Relaxed structures: Pt(111) on La2SiO5(−101) (X1 oxyorthosilicate structure)

The metal film is strained to fit the substrate, and the learned potential PET-MAD placed it. DFT then relaxed the substrate's upper half and the film's two nearest planes, with the rest of the film rigid.

The substrate's slab alone (16 La, 40 O and 8 Si atoms), relaxed in r2SCAN+rVV10:
64
Lattice="0 7.4629 0 -9.7047 0 0 0 0 31.6494" pbc="T T F"
O -1.15 0.617 5.5
O -4.599 3.894 5.762
O -7.136 2.738 5.928
O -2.465 5.598 6.047
O -7.154 6.543 6.165
La -8.573 0.905 6.425
La -2.511 2.685 6.361
Si -1.699 6.926 6.542
Si -5.698 3.066 6.633
La -4.842 6.151 6.825
La -8.412 4.7 6.858
O -0.263 2.878 7.126
O -4.922 1.775 7.206
O -0.341 6.518 7.402
O -2.771 0.322 7.454
O -6.142 4.211 7.765
O -2.663 3.203 8.635
O -8.469 0.986 8.927
O -6.057 7.144 8.937
O -3.936 5.603 9.116
O -8.627 4.664 9.195
La -3.975 1.091 9.443
La -0.358 2.798 9.576
Si -3.194 4.317 9.734
Si -7.126 0.577 9.789
La -0.274 6.537 9.946
La -6.351 4.889 10.086
O -1.666 0.945 10.34
O -6.379 1.868 10.385
O -4.241 3.455 10.637
O -1.83 4.703 10.556
O -7.688 6.955 10.896
O -4.089 0.476 11.825
O -7.572 3.997 12.092
O -0.278 2.757 12.171
O -5.435 5.586 12.337
O -0.44 6.51 12.378
La -5.459 2.565 12.633
La -1.827 0.919 12.777
Si -4.678 6.872 12.933
Si -8.62 3.138 12.997
La -1.748 4.66 13.149
La -7.837 6.366 13.277
O -3.185 2.792 13.524
O -7.882 1.849 13.611
O -5.749 0.316 13.773
O -3.345 6.458 13.808
O -9.149 4.252 14.097
O -5.667 3.244 14.95
O -1.767 0.939 15.321
O -9.047 7.122 15.27
O -6.887 5.681 15.511
O -1.838 4.575 15.602
La -6.971 1.304 15.895
La -3.399 2.756 15.861
Si -6.112 4.388 16.082
Si -0.411 0.525 16.181
La -3.242 6.553 16.301
La -9.305 4.769 16.373
O -4.661 0.915 16.554
O -9.342 1.847 16.677
O -4.676 4.715 16.79
O -7.208 3.557 16.953
O -0.965 6.842 17.226

The strained film alone (44 Pt atoms), relaxed in r2SCAN+rVV10:
44
Lattice="0 7.4629 0 -9.7047 0 0 0 0 31.6494" pbc="T T F"
Pt -5.255 0.449 19.294
Pt -7.902 1.127 19.294
Pt -0.844 1.806 19.294
Pt -3.49 2.484 19.294
Pt -6.137 3.163 19.294
Pt -8.784 3.841 19.294
Pt -1.726 4.52 19.294
Pt -4.373 5.198 19.294
Pt -7.019 5.877 19.294
Pt -9.666 6.555 19.294
Pt -2.608 7.234 19.294
Pt -9.418 0.671 21.574
Pt -2.361 1.349 21.574
Pt -5.007 2.027 21.574
Pt -7.654 2.706 21.574
Pt -0.596 3.384 21.574
Pt -3.243 4.063 21.574
Pt -5.889 4.741 21.574
Pt -8.536 5.42 21.574
Pt -1.478 6.098 21.574
Pt -4.125 6.777 21.574
Pt -6.772 7.455 21.574
Pt -1.206 0.211 23.83
Pt -3.853 0.89 23.83
Pt -6.5 1.568 23.83
Pt -9.146 2.247 23.83
Pt -2.088 2.925 23.83
Pt -4.735 3.604 23.83
Pt -7.382 4.282 23.83
Pt -0.324 4.96 23.83
Pt -2.971 5.639 23.83
Pt -5.617 6.317 23.83
Pt -8.264 6.996 23.83
Pt -5.323 0.438 26.097
Pt -7.97 1.116 26.097
Pt -0.912 1.794 26.097
Pt -3.559 2.473 26.097
Pt -6.205 3.151 26.097
Pt -8.852 3.83 26.097
Pt -1.794 4.508 26.097
Pt -4.441 5.187 26.097
Pt -7.088 5.865 26.097
Pt -0.03 6.543 26.097
Pt -2.676 7.222 26.097
